Relaxed point defects in BiInO3 (Pna21)

Each is one defect in a periodic cell, named by the atoms that it adds and removes. Nearby atoms may have rearranged, and its site needn't be the most stable one. Unless it was free, the lattice is the bulk crystal's, which may come from another functional.

One O vacancy (Bi16In16O47, charge +2), loosely relaxed in r2SCAN:
79
Lattice="0 -11.2503 0 5.9649 -5.6251 8.4347 -5.9649 -5.6251 8.4347" pbc="T T T"
In -0.132 -8.256 1.863
O 0.994 -4.671 1.925
In 0.002 -2.743 1.905
O -2.643 -11.914 3.901
O 0.27 -7.846 3.891
O -2.687 -6.23 3.903
O 0.295 -13.436 3.953
Bi 2.613 -8.431 4.24
Bi 2.618 -14.035 4.262
Bi -0.372 -11.268 4.251
Bi -0.374 -5.614 4.258
O 1.224 -10.145 5.45
O -1.734 -9.591 5.39
O -1.733 -3.951 5.437
O 1.237 -4.503 5.456
In 0 -14.074 6.12
O -0.971 -12.149 6.131
In -2.992 -11.247 6.09
In 2.969 -11.229 6.117
In -0.013 -8.465 6.102
In -2.965 -5.617 6.138
In 2.972 -5.615 6.096
O -3.952 -13.166 6.171
O 2.015 -13.152 6.215
O -3.961 -7.519 6.172
O 1.985 -7.525 6.165
O -0.984 -6.55 6.161
O 2.707 -16.235 8.141
O -0.312 -14.699 8.149
O -3.231 -10.678 8.148
O 2.643 -10.563 8.143
O -0.363 -9.098 8.135
O 5.734 -9.001 8.13
Bi -5.692 -5.787 8.105
O -3.337 -16.22 8.208
O 5.755 -14.831 8.249
Bi 0.422 -16.859 8.415
Bi 3.287 -14.066 8.414
Bi -5.581 -11.136 8.412
Bi 3.335 -8.444 8.415
Bi -2.641 -14.063 8.451
Bi 0.333 -11.259 8.458
Bi -2.6 -8.526 8.463
O 4.683 -12.275 9.549
O 1.746 -12.96 9.623
O 1.768 -7.33 9.63
O -1.166 -6.799 9.584
O 4.804 -6.626 9.61
O -4.248 -13.001 9.7
O -1.253 -12.389 9.682
O -4.281 -7.148 9.682
In -2.815 -16.971 10.259
In 3.008 -16.869 10.316
In -0.008 -14.076 10.326
In 2.971 -11.216 10.311
In 0.03 -8.444 10.326
O 0.981 -15.98 10.376
O -2.067 -14.997 10.397
O 3.957 -14.922 10.405
In -2.996 -11.28 10.354
O 0.945 -10.375 10.41
O -2.017 -9.347 10.415
O 3.965 -9.288 10.367
O -2.71 -17.493 12.332
O 0.296 -19.093 12.373
O 0.287 -13.413 12.352
O -2.668 -11.896 12.383
Bi 2.63 -14.017 12.649
Bi 2.624 -19.679 12.667
Bi -0.356 -16.931 12.684
Bi -0.349 -11.243 12.651
O 1.239 -15.783 13.86
O -1.75 -15.188 13.872
O -1.731 -9.556 13.922
O 1.212 -10.178 13.963
In 0.003 -14.103 14.488
In 0.009 -19.704 14.595
O -0.99 -17.805 14.615
O -0.967 -12.164 14.653

One O vacancy (Bi16In16O47, charge +1, atomic moments summing to 0.6 μB), loosely relaxed in r2SCAN:
79
Lattice="0 -11.2503 0 5.9649 -5.6251 8.4347 -5.9649 -5.6251 8.4347" pbc="T T T"
In 0 -8.487 1.898
In 0.004 -2.764 1.889
O 0.995 -4.687 1.952
O 0.281 -13.434 3.933
O -2.659 -11.906 3.906
O 0.286 -7.791 3.941
O -2.703 -6.234 3.922
Bi 2.603 -14.034 4.233
Bi 2.603 -8.431 4.241
Bi -0.371 -5.634 4.224
Bi -0.373 -11.262 4.262
O -1.734 -9.576 5.404
O 1.234 -4.51 5.43
O -1.754 -3.919 5.448
O 1.225 -10.135 5.463
In 0 -14.076 6.108
In -3 -11.243 6.1
In 2.971 -11.238 6.107
In -0.008 -8.439 6.113
In -2.968 -5.609 6.123
In 2.973 -5.608 6.096
O -3.966 -13.16 6.162
O 2.006 -13.152 6.177
O -0.982 -12.154 6.159
O -3.964 -7.517 6.187
O 2.009 -7.525 6.186
O -0.984 -6.526 6.171
O 2.703 -16.231 8.136
O 5.662 -14.786 8.129
O -0.293 -14.694 8.143
O -3.256 -10.654 8.147
O -0.332 -9.08 8.14
O 5.707 -9.035 8.139
O -3.325 -16.198 8.171
O 2.7 -10.612 8.151
Bi -5.694 -5.72 8.179
Bi 0.399 -16.853 8.423
Bi -2.626 -14.051 8.431
Bi 3.347 -8.465 8.421
Bi 3.337 -14.064 8.457
Bi -5.597 -11.226 8.476
Bi 0.361 -11.249 8.47
Bi -2.613 -8.495 8.459
O -4.237 -12.954 9.65
O 1.763 -7.333 9.634
O -1.21 -6.759 9.607
O 4.773 -6.669 9.605
O 1.741 -12.945 9.657
O -1.229 -12.364 9.681
O 4.742 -12.384 9.662
O -4.253 -7.219 9.661
In -2.904 -16.914 10.264
In 2.99 -16.886 10.313
In -0.003 -14.069 10.329
In -2.981 -11.268 10.345
In 3 -11.249 10.32
In 0.016 -8.427 10.315
O 0.97 -15.98 10.383
O -2.044 -14.967 10.38
O 3.926 -14.955 10.409
O 0.972 -10.35 10.407
O -2.008 -9.343 10.404
O 3.974 -9.32 10.378
O -2.724 -17.48 12.325
O 0.288 -19.064 12.352
O 0.282 -13.425 12.366
O -2.669 -11.902 12.376
Bi -0.347 -11.254 12.65
Bi 2.628 -19.674 12.661
Bi -0.369 -16.899 12.659
Bi 2.625 -14.022 12.656
O 1.241 -15.772 13.846
O -1.747 -15.182 13.873
O 1.212 -10.168 13.929
O -1.743 -9.564 13.858
In -0.011 -19.691 14.533
In 0.005 -14.102 14.52
O -0.994 -17.791 14.589
O -0.949 -12.141 14.674

One Bi vacancy (Bi15In16O48, charge -3), loosely relaxed in r2SCAN:
79
Lattice="0 -11.2503 0 5.9649 -5.6251 8.4347 -5.9649 -5.6251 8.4347" pbc="T T T"
In 0.054 -8.554 1.813
In 0.01 -2.725 1.813
O 0.977 -4.702 1.941
O 1.242 -10.098 2.576
O 0.278 -13.413 3.902
O -2.74 -11.851 3.917
O 0.257 -7.786 3.915
O -2.745 -6.254 3.943
Bi 2.547 -8.489 4.137
Bi 2.599 -2.763 4.111
Bi -0.321 -11.212 4.215
Bi -0.415 -5.657 4.207
O -1.736 -9.547 5.438
O 1.196 -4.541 5.407
O 1.208 -10.161 5.517
O -1.781 -3.917 5.454
In 0.005 -14.074 6.062
O 2.007 -13.165 6.099
In 3 -11.267 6.097
In -2.983 -11.24 6.098
In -0.01 -8.41 6.113
In 2.965 -5.628 6.063
O -3.957 -13.157 6.155
O -0.984 -12.166 6.166
O -3.969 -7.551 6.161
O 1.971 -7.522 6.16
O -1.036 -6.525 6.159
In -3.073 -5.608 6.159
O 2.674 -16.242 8.095
O -0.26 -14.671 8.113
O 5.613 -14.461 8.13
O 2.743 -10.714 8.134
O -3.273 -10.614 8.135
O -0.295 -9.053 8.135
O 5.674 -9.105 8.125
O -3.167 -16.208 8.162
Bi 0.365 -16.848 8.44
Bi -2.591 -14.111 8.406
Bi 3.425 -14.119 8.42
Bi 0.411 -11.23 8.433
Bi -5.628 -11.291 8.492
Bi -2.627 -8.439 8.504
Bi 3.38 -8.414 8.488
O -4.204 -12.961 9.631
O 1.719 -7.302 9.627
O 4.601 -6.877 9.605
O 1.734 -12.929 9.672
O -1.191 -12.333 9.651
O -1.245 -6.722 9.662
O 4.763 -12.362 9.763
O -4.045 -7.494 9.928
In 3.034 -16.897 10.284
In -3.103 -16.848 10.25
In 0.017 -14.046 10.309
In -2.977 -11.273 10.285
In 2.99 -11.279 10.323
O 1.02 -10.301 10.344
In 0.012 -8.416 10.314
O 1.012 -15.957 10.351
O 3.977 -14.984 10.373
O -1.967 -14.949 10.376
O -1.94 -9.391 10.38
O 3.976 -9.392 10.393
O 0.293 -19.066 12.347
O -2.661 -17.522 12.33
O -2.722 -11.878 12.296
O 0.302 -13.462 12.351
Bi -0.414 -11.28 12.629
Bi 2.616 -19.661 12.656
Bi -0.38 -16.89 12.651
Bi 2.595 -14.049 12.672
O -1.737 -15.226 13.827
O 1.238 -10.119 13.788
O -1.748 -9.576 13.798
O 1.236 -15.75 13.874
In -0.001 -19.749 14.55
O -1.025 -12.195 14.497
O -0.96 -17.8 14.561
In -0.023 -14.058 14.556

One In vacancy (Bi16In15O48, charge -3), relaxed in r2SCAN:
79
Lattice="0 -11.2503 0 5.9649 -5.6251 8.4347 -5.9649 -5.6251 8.4347" pbc="T T T"
In 0.015 -2.84 1.816
O 0.97 -4.765 2.013
O 1.089 -10.522 2.155
O 0.285 -13.389 3.861
O -2.741 -11.917 3.918
O -2.748 -6.203 3.959
Bi -0.342 -11.176 4.066
Bi 2.447 -8.379 4.056
O 0.323 -7.721 4.089
Bi -0.382 -5.694 4.19
Bi 2.592 -2.816 4.212
O 1.229 -10.15 5.338
O -1.757 -9.511 5.439
O 1.208 -4.526 5.435
O -1.802 -3.858 5.491
In -0.02 -14.025 6.058
O 2.003 -13.131 6.107
O -0.963 -12.113 6.149
In -2.958 -11.245 6.089
In 2.984 -11.224 6.058
In 0.018 -8.427 6.118
In -3.014 -5.595 6.129
In 2.983 -5.639 6.106
O -3.991 -13.137 6.155
O 2.064 -7.582 6.176
O -3.976 -7.529 6.183
O -1.028 -6.505 6.202
O 2.735 -16.314 8.128
O -0.245 -14.658 8.109
O -3.237 -10.604 8.122
O 2.661 -10.569 8.088
O 5.648 -9.176 8.135
O -0.265 -9.115 8.104
O -3.333 -16.215 8.164
Bi -2.638 -8.461 8.344
Bi 0.408 -16.8 8.359
Bi 0.386 -11.268 8.402
Bi 3.387 -8.449 8.388
Bi -2.642 -14.032 8.482
Bi -5.625 -16.645 8.64
Bi 3.579 -14.052 8.724
Bi -5.603 -11.547 8.654
O -1.214 -6.73 9.547
O -1.199 -12.357 9.638
O -4.178 -7.422 9.586
O 1.73 -7.361 9.598
O -4.073 -12.891 9.726
O 1.738 -12.9 9.717
O 4.733 -6.76 9.7
O 4.601 -12.284 9.752
In 2.93 -16.958 10.307
In -2.927 -16.949 10.298
O 0.936 -15.996 10.347
In 0.027 -14.059 10.304
In -2.917 -11.196 10.306
O -2 -9.297 10.35
In -0.013 -8.407 10.28
O -1.973 -14.985 10.358
In 2.914 -11.176 10.357
O 0.931 -10.325 10.361
O 3.929 -9.305 10.385
O 3.88 -15.108 10.528
O 0.266 -19.064 12.327
O -2.623 -17.582 12.32
O -2.709 -11.865 12.342
O 0.283 -13.475 12.356
Bi 2.646 -14.044 12.647
Bi 2.608 -19.674 12.67
Bi -0.363 -16.854 12.67
Bi -0.366 -11.317 12.679
O 1.283 -15.746 13.828
O -1.728 -15.22 13.784
O -1.753 -9.587 13.809
O 1.21 -10.141 13.866
In -0.041 -19.697 14.487
O -0.974 -17.772 14.585
In -0.003 -14.121 14.569
O -0.967 -12.191 14.59
O -0.228 -20.174 16.531

One interstitial O atom (Bi16In16O49, charge -2), loosely relaxed in r2SCAN:
81
Lattice="0 -11.2503 0 5.9649 -5.6251 8.4347 -5.9649 -5.6251 8.4347" pbc="T T T"
In -0.037 -8.444 1.845
O 1.051 -10.317 1.88
O 1.012 -4.718 1.937
In 0.06 -2.795 1.904
O 0.322 -13.399 3.922
O -2.702 -11.747 3.936
O 0.319 -7.873 3.887
O -2.567 -6.304 3.923
Bi -0.369 -11.246 4.206
Bi 2.632 -8.473 4.23
Bi -0.325 -5.679 4.236
Bi 2.703 -14.049 4.264
O 1.303 -4.48 5.415
O -1.686 -3.938 5.411
O 1.262 -10.171 5.461
O -1.703 -9.525 5.471
In 0.042 -14.054 6.08
O -3.884 -13.111 6.137
O -0.953 -12.147 6.124
In -2.948 -11.208 6.127
In 3.039 -11.245 6.149
In 0.06 -8.472 6.143
O -0.898 -6.565 6.138
In 3 -5.635 6.114
O 2.049 -13.136 6.162
O 2.048 -7.561 6.178
O -3.92 -7.458 6.212
In -3.002 -5.522 6.164
O -4.257 -15.428 7.453
O -0.079 -14.586 8.131
O -2.165 -16.461 8.235
O 2.714 -16.305 8.154
O 5.364 -14.789 8.192
O -3.223 -10.613 8.158
O 2.736 -10.625 8.175
O -0.229 -9.091 8.18
O 5.717 -8.992 8.167
Bi -2.678 -14.204 8.338
Bi 0.045 -16.817 8.416
Bi 3.23 -14.152 8.431
Bi -5.598 -11.214 8.427
Bi -5.697 -16.858 8.451
Bi 0.406 -11.292 8.505
Bi -2.537 -8.458 8.53
Bi 3.364 -8.442 8.54
O -4.27 -12.963 9.521
O 4.761 -12.361 9.608
O -4.146 -7.302 9.689
O 1.727 -12.92 9.754
O -1.155 -12.29 9.769
O 4.687 -6.75 9.782
O 1.865 -7.466 9.865
O -1.171 -6.877 9.875
In 2.882 -16.862 10.318
In -0.028 -14.057 10.346
In -2.992 -11.328 10.297
In 3.039 -11.296 10.345
In -2.902 -16.879 10.352
O 0.868 -15.991 10.407
O 3.877 -14.94 10.447
O 1.034 -10.374 10.41
O -1.971 -9.424 10.436
O 4.049 -9.41 10.413
In 0.07 -8.487 10.398
O -2.049 -14.904 10.455
O -2.782 -11.934 12.347
O 0.359 -19.097 12.431
O -2.626 -17.482 12.4
O 0.308 -13.416 12.383
Bi -0.373 -11.273 12.525
Bi 2.67 -19.613 12.604
Bi 2.664 -14.023 12.705
Bi -0.298 -16.958 12.751
O 1.333 -10.183 13.422
O -1.691 -15.196 13.914
O -1.697 -9.56 13.873
O 1.255 -15.724 13.966
In 0.167 -19.871 14.628
In 0.026 -14.019 14.559
O -0.932 -12.103 14.57
O -0.919 -17.891 14.662

One interstitial Bi atom (Bi17In16O48, charge +5), loosely relaxed in r2SCAN:
81
Lattice="0 -11.2503 0 5.9649 -5.6251 8.4347 -5.9649 -5.6251 8.4347" pbc="T T T"
O 0.987 -10.433 1.832
In -0.032 -8.472 1.871
In -0.02 -2.756 1.893
O 0.918 -4.678 1.991
Bi 2.11 -9.987 3.731
O 0.293 -13.419 3.934
O -2.702 -11.939 3.888
O 0.458 -8.081 3.907
O -2.562 -6.322 3.936
Bi 2.608 -2.824 4.199
Bi -0.593 -11.37 4.303
Bi -0.241 -5.695 4.326
O -1.648 -4.031 5.334
O -1.81 -9.586 5.436
O 1.229 -4.411 5.551
O 1.229 -10.383 5.746
In -2.946 -5.692 6.033
In 0.005 -14.04 6.121
In -3.13 -11.301 6.073
In 0.136 -8.505 6.063
O -4.002 -7.579 6.122
O -3.878 -13.27 6.18
O 2.163 -13.142 6.17
O -1.105 -12.211 6.214
O -0.911 -6.616 6.225
O 2.021 -7.251 6.267
In 3.029 -5.267 6.287
In 3.19 -11.314 6.428
O -3.306 -16.263 7.991
O -3.625 -10.648 8.044
O -0.364 -14.677 8.149
O 5.629 -9.266 8.099
O -0.22 -9.163 8.079
O 5.621 -14.771 8.198
Bi -2.606 -8.553 8.239
O 2.656 -16.082 8.283
O 2.629 -10.641 8.325
Bi -5.634 -5.651 8.315
Bi 0.372 -5.636 8.264
Bi -2.626 -14.092 8.394
Bi 0.363 -11.259 8.425
Bi 3.289 -8.417 8.481
Bi 3.296 -13.984 8.563
Bi -5.695 -11.246 8.604
O -4.259 -7.425 9.389
O -1.152 -6.854 9.358
O -4.413 -12.824 9.476
O -1.378 -12.394 9.632
O 1.724 -7.293 9.59
O 4.703 -6.745 9.557
O 4.757 -12.287 9.735
O 1.73 -12.981 9.827
In -2.872 -17.12 9.902
O -2.031 -9.313 10.225
In 2.963 -16.877 10.306
In -0.075 -14.052 10.316
In -3.025 -11.192 10.257
In -0.002 -8.44 10.252
O -2.111 -15.108 10.353
In 2.958 -11.21 10.424
O 3.935 -9.281 10.426
O 0.87 -16.033 10.491
O 3.929 -14.938 10.504
O 0.905 -10.367 10.494
O -2.763 -17.56 12.065
O 0.299 -18.992 12.327
Bi -0.235 -16.835 12.326
O -0.111 -13.42 12.368
O -2.778 -11.245 12.357
Bi -0.265 -11.033 12.548
Bi 2.69 -14.1 12.586
Bi 2.649 -8.524 12.638
Bi -2.529 -13.281 13.035
O 1.227 -15.836 13.646
O -1.735 -15.381 13.887
O 1.269 -10.155 13.855
O -1.605 -9.409 13.904
In 0.084 -14.221 14.527
O -1.218 -12.321 14.495
In 0.091 -19.637 14.653
O -0.687 -17.701 15.282

One interstitial Bi atom (Bi17In16O48, charge +3), loosely relaxed in r2SCAN:
81
Lattice="0 -11.2503 0 5.9649 -5.6251 8.4347 -5.9649 -5.6251 8.4347" pbc="T T T"
In -0.029 -8.465 1.858
In -0.014 -2.85 1.926
O 0.882 -10.41 1.996
O 0.932 -4.775 1.967
O 0.365 -13.386 3.915
O 0.236 -7.795 3.9
O -2.669 -6.226 3.89
Bi -0.275 -11.226 4.175
Bi -0.375 -5.597 4.208
Bi 2.678 -14.012 4.261
Bi 2.379 -8.276 4.26
O 1.314 -4.402 5.328
O 1.189 -10.119 5.445
O -1.759 -9.503 5.354
O -1.712 -3.936 5.441
In 0.043 -14.038 6.072
O -4.119 -13.015 6.053
O -0.944 -12.145 6.131
In 3.095 -11.238 6.084
In -0.097 -8.424 6.127
O -3.988 -7.503 6.127
In 2.939 -5.607 6.137
O 2.058 -13.099 6.167
In -2.807 -11.178 6.208
O 1.875 -7.455 6.174
O -0.963 -6.488 6.174
In -2.951 -5.663 6.172
O -0.339 -14.694 8.053
O 2.751 -10.587 8.101
O -0.321 -9.073 8.124
O 2.645 -16.268 8.161
O -3.319 -16.222 8.151
O 5.667 -14.81 8.191
O -3.286 -10.633 8.175
O 5.592 -9.076 8.219
Bi -2.668 -14.04 8.346
Bi 0.439 -11.159 8.309
Bi 3.375 -14.104 8.384
Bi -5.623 -11.262 8.438
Bi 0.307 -16.894 8.473
Bi -2.664 -8.476 8.474
Bi 3.311 -8.426 8.464
Bi -5.693 -5.707 8.457
O 1.851 -12.913 9.503
O -1.278 -12.343 9.47
O -4.236 -12.993 9.623
O 4.733 -12.406 9.59
O -4.278 -7.394 9.622
O 1.66 -7.293 9.703
O -1.292 -6.754 9.673
O 4.679 -6.766 9.7
In 0.109 -13.859 10.019
In -3.115 -16.943 10.212
In 2.954 -16.861 10.313
O -2.071 -14.948 10.268
In -2.996 -11.284 10.305
In 3.016 -11.289 10.263
O 0.995 -10.398 10.299
In -0.048 -8.504 10.282
O 0.882 -15.863 10.37
O 3.908 -14.95 10.392
O -2.062 -9.361 10.383
O 3.911 -9.335 10.459
Bi -1.067 -15.613 12.071
O 0.088 -13.563 12.218
O -2.728 -17.214 12.295
O 3.004 -17.553 12.355
O -2.737 -11.857 12.351
O 0.242 -8.391 12.358
Bi 2.708 -8.746 12.54
Bi 2.608 -14.038 12.644
Bi -0.41 -11.273 12.68
Bi 0.719 -17.57 12.96
O 1.314 -10.213 13.906
O -1.763 -9.66 13.867
O 1.347 -15.662 14.012
O -1.827 -14.999 14.071
In -0.035 -19.924 14.625
O -0.903 -17.933 14.57
O -0.987 -12.159 14.625
In 0.038 -14.036 14.689

One interstitial Bi atom (Bi17In16O48, charge +4, atomic moments summing to 0.9 μB), loosely relaxed in r2SCAN:
81
Lattice="0 -11.2503 0 5.9649 -5.6251 8.4347 -5.9649 -5.6251 8.4347" pbc="T T T"
In -0.035 -8.459 1.867
In -0.018 -2.853 1.936
O 0.864 -10.415 2.014
O 0.943 -4.769 1.988
O 0.392 -13.371 3.911
O 0.269 -7.79 3.901
O -2.658 -6.281 3.881
Bi 2.688 -14.017 4.244
Bi -0.254 -11.217 4.154
Bi 2.42 -8.291 4.237
Bi -0.366 -5.601 4.196
O -1.745 -9.479 5.348
O 1.324 -4.409 5.315
O 1.201 -10.129 5.41
O -1.72 -3.929 5.406
In 0.051 -14.043 6.058
O -0.909 -12.144 6.124
In 3.077 -11.237 6.071
In -0.07 -8.407 6.112
O -4.025 -7.494 6.086
In -2.965 -5.659 6.147
In 2.938 -5.608 6.134
O 2.084 -13.116 6.163
O -4.1 -13.021 6.166
O 1.919 -7.482 6.168
O -0.964 -6.475 6.174
In -2.732 -11.158 6.259
O -0.353 -14.712 8.03
O -3.377 -16.211 8.125
O 2.741 -10.573 8.093
O -0.319 -9.037 8.115
O 2.652 -16.256 8.156
O 5.649 -14.824 8.208
O -3.262 -10.615 8.204
O 5.579 -9.071 8.231
Bi -2.7 -14.04 8.333
Bi 0.44 -11.121 8.329
Bi 3.37 -14.091 8.388
Bi 0.296 -5.641 8.42
Bi -5.615 -11.252 8.47
Bi -2.659 -8.46 8.464
Bi 3.295 -8.413 8.484
Bi -5.737 -5.73 8.487
O 1.842 -12.895 9.51
O -1.282 -12.336 9.467
O -4.231 -12.996 9.633
O 4.736 -12.397 9.601
O -4.298 -7.391 9.607
O -1.298 -6.719 9.647
O 1.665 -7.286 9.699
O 4.65 -6.763 9.763
In 0.095 -13.854 9.978
In -3.141 -16.945 10.188
In 2.91 -16.844 10.327
O 0.844 -15.862 10.343
O -2.078 -14.972 10.284
In -2.981 -11.268 10.305
In 3.013 -11.285 10.265
O 0.998 -10.35 10.319
In -0.051 -8.454 10.287
O 3.889 -14.939 10.412
O -2.05 -9.327 10.387
O 3.906 -9.34 10.481
Bi -1.013 -15.713 11.973
O 0.02 -13.69 12.186
O -2.713 -17.239 12.269
O -2.715 -11.856 12.34
O 0.251 -19.472 12.37
O 2.872 -17.496 12.401
Bi 2.71 -8.718 12.51
Bi 2.635 -14.039 12.619
Bi -0.435 -11.348 12.666
Bi 0.717 -17.528 13.19
O 1.327 -10.189 13.818
O -1.718 -9.705 13.806
O -1.758 -15.088 13.977
O 1.377 -15.687 14.141
In -0.022 -19.995 14.642
O -0.913 -17.988 14.631
O -1 -12.187 14.612
In 0.02 -14.054 14.693

One interstitial Bi atom (Bi17In16O48, charge +2, atomic moments summing to 0.9 μB), loosely relaxed in r2SCAN:
81
Lattice="0 -11.2503 0 5.9649 -5.6251 8.4347 -5.9649 -5.6251 8.4347" pbc="T T T"
In -0.023 -8.464 1.841
In -0.002 -2.846 1.93
O 0.911 -10.39 1.959
O 0.941 -4.792 1.961
O 0.364 -13.393 3.915
O -2.743 -11.908 3.907
O 0.151 -7.789 3.895
O -2.677 -6.235 3.898
Bi -0.3 -11.231 4.194
Bi -0.396 -5.585 4.194
Bi 2.703 -13.997 4.259
Bi 2.304 -8.257 4.301
O 1.321 -4.403 5.304
O -1.765 -9.527 5.385
O -1.74 -3.901 5.416
O 1.181 -10.085 5.511
O 4.107 -9.35 5.859
O -4.108 -13.03 5.992
In 0.052 -14.043 6.05
O -0.936 -12.146 6.146
In 3.065 -11.236 6.118
O -3.955 -7.517 6.139
In -2.967 -5.65 6.128
In 2.947 -5.601 6.135
O 2.062 -13.101 6.168
In -2.85 -11.222 6.169
In -0.135 -8.418 6.162
O 1.831 -7.414 6.222
O -0.974 -6.466 6.17
O -0.275 -14.695 8.025
O -3.337 -16.239 8.107
O 2.742 -10.614 8.146
O -0.336 -9.112 8.142
O 2.653 -16.271 8.16
O 5.675 -14.775 8.156
O -3.29 -10.678 8.161
O 5.643 -9.081 8.245
Bi -2.641 -14.067 8.312
Bi 0.419 -11.206 8.331
Bi 3.368 -14.108 8.393
Bi -5.609 -11.267 8.437
Bi -5.668 -5.674 8.439
Bi 0.326 -16.901 8.49
Bi -2.674 -8.504 8.477
Bi 3.335 -8.453 8.453
O 1.845 -12.942 9.541
O -1.259 -12.378 9.497
O -4.216 -13.017 9.615
O 4.73 -12.4 9.597
O -4.264 -7.386 9.626
O -1.298 -6.806 9.641
O 1.677 -7.32 9.71
O 4.704 -6.774 9.667
O -1.981 -15.033 10.116
In 0.109 -13.931 10.051
In -3.075 -16.942 10.196
In 2.988 -16.884 10.304
In -2.989 -11.319 10.305
In 3.002 -11.287 10.285
O 0.974 -10.429 10.319
In -0.049 -8.532 10.272
O 0.929 -15.904 10.381
O 3.931 -14.965 10.371
O -2.079 -9.396 10.38
O 3.927 -9.34 10.46
Bi -1.232 -15.458 12.219
O -2.79 -17.182 12.31
O 0.194 -13.51 12.255
O 0.128 -8.379 12.342
O -2.742 -11.874 12.358
Bi 2.603 -14.052 12.638
Bi 2.686 -8.631 12.56
Bi -0.389 -11.252 12.669
Bi 0.616 -17.483 12.814
O 1.291 -10.2 13.884
O -1.779 -9.638 13.898
O 1.334 -15.667 13.991
O -0.9 -17.884 14.482
In -0.029 -19.865 14.587
O -0.977 -12.153 14.617
In 0.072 -14.015 14.722

One interstitial In atom (Bi16In17O48, charge +3), loosely relaxed in r2SCAN:
81
Lattice="0 -11.2503 0 5.9649 -5.6251 8.4347 -5.9649 -5.6251 8.4347" pbc="T T T"
In 0.027 -8.463 1.938
In -0.038 -2.82 1.891
O 1.092 -10.356 2.057
O 0.964 -4.721 2.052
In 1.472 -11.747 3.661
O 0.068 -13.287 3.857
O -2.69 -6.223 3.941
O 0.274 -7.873 3.968
Bi 2.671 -8.438 4.216
Bi -0.375 -5.675 4.238
Bi 2.788 -3.136 4.241
Bi -1.102 -11.018 4.25
O 1.374 -10.21 5.222
O 1.337 -4.455 5.4
O -1.693 -3.95 5.406
O -1.88 -9.508 5.592
O 1.977 -12.974 5.806
In -0.008 -13.963 5.987
O -1.23 -12.132 6.098
In 0.026 -8.476 6.101
In -2.945 -5.605 6.122
O -4.006 -13.192 6.227
In 3.119 -11.218 6.216
O 2.021 -7.597 6.175
O -3.995 -7.457 6.18
O -0.948 -6.553 6.182
In 3.028 -5.71 6.159
In -3.22 -11.241 6.305
O -0.247 -14.576 8.026
O 2.703 -16.231 8.116
O -3.244 -16.14 8.095
O -0.369 -9.162 8.09
O 5.685 -14.761 8.209
O 2.697 -10.613 8.171
O 5.719 -9.04 8.217
O -3.308 -10.645 8.286
Bi 0.395 -5.522 8.255
Bi -2.579 -13.96 8.388
Bi -5.598 -16.906 8.513
Bi 3.386 -14.068 8.522
Bi 0.348 -11.269 8.452
Bi -2.611 -8.494 8.5
Bi 3.345 -8.462 8.457
Bi -5.636 -11.243 8.576
O -1.126 -6.829 9.396
O 1.723 -7.348 9.538
O -4.234 -12.951 9.676
O 1.781 -12.961 9.695
O 4.707 -12.412 9.71
O -1.213 -12.325 9.663
O 4.71 -6.685 9.691
O -4.179 -7.235 9.896
In -2.636 -16.814 10.023
In 2.87 -16.895 10.213
O 0.894 -15.987 10.282
O -1.957 -14.868 10.319
In 0.029 -14.046 10.284
In 2.973 -11.248 10.346
In 0.046 -8.431 10.3
O 3.958 -15.012 10.406
In -2.974 -11.29 10.37
O 0.959 -10.369 10.364
O -1.966 -9.353 10.429
O 3.927 -9.341 10.401
O -2.449 -17.488 12.089
O 2.886 -17.333 12.341
O 0.292 -19.105 12.356
O 0.282 -13.437 12.359
O -2.648 -11.812 12.406
Bi 2.576 -19.725 12.716
Bi -0.256 -16.904 12.673
Bi 2.508 -13.956 12.691
Bi -0.308 -11.291 12.655
O 1.307 -10.085 13.824
O -1.715 -15.183 13.865
O 1.195 -15.69 13.975
O -1.706 -9.589 13.958
In 0.01 -19.72 14.607
O -0.943 -17.806 14.594
In -0.026 -14.055 14.622
O -0.918 -12.126 14.65

One interstitial In atom (Bi16In17O48, charge +1), loosely relaxed in r2SCAN:
81
Lattice="0 -11.2503 0 5.9649 -5.6251 8.4347 -5.9649 -5.6251 8.4347" pbc="T T T"
O 0.9 -10.374 1.923
In -0.027 -8.448 1.857
O 0.933 -4.756 1.941
In -0.023 -2.829 1.901
O 0.332 -13.436 3.917
O -2.554 -11.915 3.911
O 0.191 -7.784 3.91
O -2.686 -6.247 3.911
Bi 2.658 -13.949 4.245
Bi -0.256 -11.256 4.206
Bi -0.389 -5.578 4.229
Bi 2.312 -8.234 4.346
O -1.778 -9.515 5.379
O 1.256 -4.414 5.374
O -1.75 -3.903 5.411
O 1.191 -10.027 5.55
O 4.015 -9.294 5.709
In 0.026 -14.048 6.099
O -3.977 -13.133 6.129
In -2.862 -11.246 6.146
In 3.057 -11.214 6.094
O -4.011 -7.486 6.124
In -2.993 -5.625 6.125
In 2.935 -5.557 6.142
O 2.039 -13.096 6.187
O -0.91 -12.129 6.177
In -0.144 -8.41 6.166
O 1.799 -7.358 6.214
O -1.011 -6.471 6.179
O -3.307 -16.214 8.134
O -0.304 -14.7 8.099
O 5.656 -14.73 8.145
O 2.755 -10.634 8.143
O 2.674 -16.251 8.17
O -3.279 -10.676 8.155
O -0.346 -9.101 8.154
O 5.618 -9.077 8.175
Bi 3.35 -14.081 8.432
Bi -2.663 -14.039 8.366
Bi -5.614 -11.252 8.42
Bi 0.413 -11.215 8.368
Bi 3.328 -8.463 8.445
Bi -5.665 -5.638 8.402
Bi 0.352 -16.896 8.494
Bi -2.687 -8.495 8.46
O -4.236 -12.985 9.634
O 1.802 -12.938 9.605
O -1.254 -12.36 9.55
O 4.723 -12.381 9.615
O -4.28 -7.369 9.602
O -1.303 -6.777 9.634
O 4.71 -6.762 9.616
O 1.683 -7.312 9.719
In 0.073 -13.958 10.148
In -3.081 -16.934 10.221
In 3.017 -16.89 10.319
O -2.036 -14.97 10.303
In -3.001 -11.288 10.318
In 2.994 -11.263 10.309
O 0.977 -10.396 10.329
In -0.058 -8.51 10.285
O 0.999 -15.911 10.362
O 3.937 -14.955 10.394
O -2.096 -9.363 10.37
O 3.923 -9.322 10.435
In -1.309 -15.531 12.185
O -2.989 -17.258 12.326
O 0.051 -13.571 12.3
O 0.083 -8.336 12.345
O -2.783 -11.822 12.375
Bi 2.647 -8.519 12.629
Bi 0.528 -17.341 12.71
Bi 2.585 -14.054 12.66
Bi -0.421 -11.2 12.703
O 1.249 -10.181 13.919
O -1.776 -9.604 13.913
O 1.355 -15.671 14.012
O -0.886 -17.82 14.492
In -0.026 -19.78 14.572
In 0 -14.033 14.611
O -1.012 -12.133 14.631
